Relaxed structures from a DFT study of the reaction P(SiH3)3(g) → P(SiH3)2* + SiH3* (dissociative adsorption) at two bonded surface atoms (bare Si and bare Si) on otherwise H-covered Si(110)

They can include metastable forms and reference structures, such as a clean host or a free molecule. Learned potentials proposed many of the starting structures, and made any amorphous part.

A slab (H31PSi63), relaxed in r2SCAN+rVV10 with the first 24 atoms held:
95
Lattice="11.5311 0 0 0 10.8716 0 0 0 27.5" pbc="T T F"
H 0 0.499 6
H 3.844 0.499 6
H 7.687 0.499 6
H 1.922 3.578 6
H 5.766 3.578 6
H 9.609 3.578 6
H 0 5.934 6
H 3.844 5.934 6
H 7.687 5.934 6
H 1.922 9.014 6
H 5.766 9.014 6
H 9.609 9.014 6
Si 0 1.359 7.217
Si 3.844 1.359 7.217
Si 7.687 1.359 7.217
Si 1.922 2.718 7.217
Si 5.766 2.718 7.217
Si 9.609 2.718 7.217
Si 0 6.795 7.217
Si 3.844 6.795 7.217
Si 7.687 6.795 7.217
Si 1.922 8.154 7.217
Si 5.766 8.154 7.217
Si 9.609 8.154 7.217
Si 3.845 0.008 9.136
Si 7.683 0 9.127
Si 1.922 4.075 9.129
Si 5.765 4.071 9.148
Si 9.609 4.081 9.123
Si 0.003 5.434 9.128
Si 3.844 5.43 9.124
Si 7.683 5.433 9.129
Si 1.926 9.516 9.13
Si 5.761 9.516 9.127
Si 9.608 9.516 9.129
Si 0.001 10.869 9.128
Si 0.004 1.359 11.045
Si 7.685 1.364 11.042
Si 1.926 2.718 11.046
Si 9.611 2.714 11.033
Si 0.005 6.794 11.045
Si 3.844 6.794 11.034
Si 7.68 6.799 11.042
Si 9.611 8.144 11.041
Si 1.925 8.157 11.049
Si 5.759 8.158 11.045
Si 3.839 1.349 11.072
Si 5.756 2.716 11.089
Si 9.612 4.084 12.94
Si 3.828 5.434 12.949
Si 7.69 10.841 12.932
Si 3.836 0.051 13.032
Si 1.921 4.055 12.978
Si 5.765 4.101 13.029
Si 0.011 5.429 12.961
Si 7.694 5.442 12.963
Si 1.938 9.525 12.963
Si 5.735 9.533 12.953
Si 9.62 9.502 12.957
Si 0.004 10.866 12.961
Si 7.695 1.34 14.831
Si 5.653 2.521 14.796
Si 9.617 2.699 14.826
Si 3.835 6.829 14.83
Si 0.024 1.372 14.861
Si 2.003 2.647 14.858
Si 0 6.795 14.872
Si 7.681 6.825 14.855
Si 9.615 8.147 14.877
Si 1.908 8.159 14.875
Si 5.76 8.165 14.858
Si 3.795 1.13 15.131
H 7.71 0.469 16.05
H 9.609 3.592 16.027
H 3.847 5.921 16.019
H 11.511 0.5 16.078
H 1.91 3.546 16.055
H 0.001 5.926 16.091
H 7.646 5.946 16.067
H 1.91 9.009 16.105
H 5.764 9.01 16.093
H 9.615 9.022 16.09
P 5.803 3.167 17.086
H 5.684 0.05 17.551
H 3.093 4.547 17.777
H 8.431 4.732 17.764
H 8.563 2.305 18.138
Si 5.152 1.269 18.184
Si 7.734 3.524 18.245
H 5.077 5.953 18.208
Si 4.484 4.598 18.263
H 3.695 1.288 18.425
H 5.833 1.46 19.501
H 7.291 3.723 19.647
H 4.565 4.073 19.65

A slab (H31PSi63), relaxed in r2SCAN+rVV10 with the first 24 atoms held:
95
Lattice="11.5311 0 0 0 10.8716 0 0 0 27.5" pbc="T T F"
H 0 0.499 6
H 3.844 0.499 6
H 7.687 0.499 6
H 1.922 3.578 6
H 5.766 3.578 6
H 9.609 3.578 6
H 0 5.934 6
H 3.844 5.934 6
H 7.687 5.934 6
H 1.922 9.014 6
H 5.766 9.014 6
H 9.609 9.014 6
Si 0 1.359 7.217
Si 3.844 1.359 7.217
Si 7.687 1.359 7.217
Si 1.922 2.718 7.217
Si 5.766 2.718 7.217
Si 9.609 2.718 7.217
Si 0 6.795 7.217
Si 3.844 6.795 7.217
Si 7.687 6.795 7.217
Si 1.922 8.154 7.217
Si 5.766 8.154 7.217
Si 9.609 8.154 7.217
Si 3.845 0.005 9.148
Si 7.686 0 9.125
Si 1.925 4.077 9.126
Si 5.764 4.07 9.136
Si 9.607 4.079 9.129
Si 0.001 5.434 9.129
Si 3.848 5.432 9.126
Si 7.683 5.434 9.131
Si 1.925 9.518 9.125
Si 5.765 9.515 9.128
Si 9.606 9.514 9.128
Si 11.529 10.869 9.127
Si 7.679 1.357 11.039
Si 11.525 1.362 11.04
Si 1.923 2.709 11.037
Si 9.601 2.718 11.045
Si -0.001 6.804 11.042
Si 3.849 6.79 11.045
Si 1.93 8.153 11.034
Si 5.764 8.153 11.042
Si 9.604 8.154 11.047
Si 3.854 1.361 11.088
Si 5.769 2.731 11.072
Si 7.684 6.791 11.052
Si 1.921 4.095 12.928
Si 1.919 9.517 12.948
Si 7.683 0.021 12.968
Si 5.77 4.026 13.035
Si 9.6 4.081 12.962
Si 3.868 5.412 12.95
Si 7.666 5.427 12.969
Si 11.519 5.437 12.954
Si 5.779 9.509 12.964
Si 9.596 9.52 12.962
Si 3.854 10.857 13.036
Si 11.525 10.866 12.952
Si 7.596 1.445 14.831
Si 3.986 1.573 14.804
Si 1.919 2.718 14.826
Si 1.915 8.118 14.819
Si 11.524 1.37 14.851
Si 9.587 2.702 14.862
Si 3.836 6.778 14.855
Si 7.69 6.792 14.885
Si 11.514 6.798 14.866
Si 5.757 8.119 14.857
Si 9.599 8.152 14.871
Si 5.827 2.987 15.158
H 7.691 0.52 16.009
H 1.888 3.627 16.015
H 1.921 9.023 16.01
H 0.014 0.506 16.073
H 9.616 3.574 16.079
H -0.001 5.933 16.087
H 3.811 5.935 16.09
H 7.703 5.938 16.112
H 5.708 9.001 16.066
H 9.613 9.019 16.092
P 3.971 0.823 17.091
H 3.756 3.895 17.626
H 6.634 10.158 17.73
H 1.278 10.304 17.831
H 3.257 8.854 18.127
Si 5.924 0.482 18.22
H 6.73 1.718 18.163
Si 3.331 2.65 18.291
Si 2.688 10.213 18.257
H 1.862 2.561 18.474
H 5.457 0.244 19.61
H 3.994 2.5 19.611
H 2.815 10.674 19.664
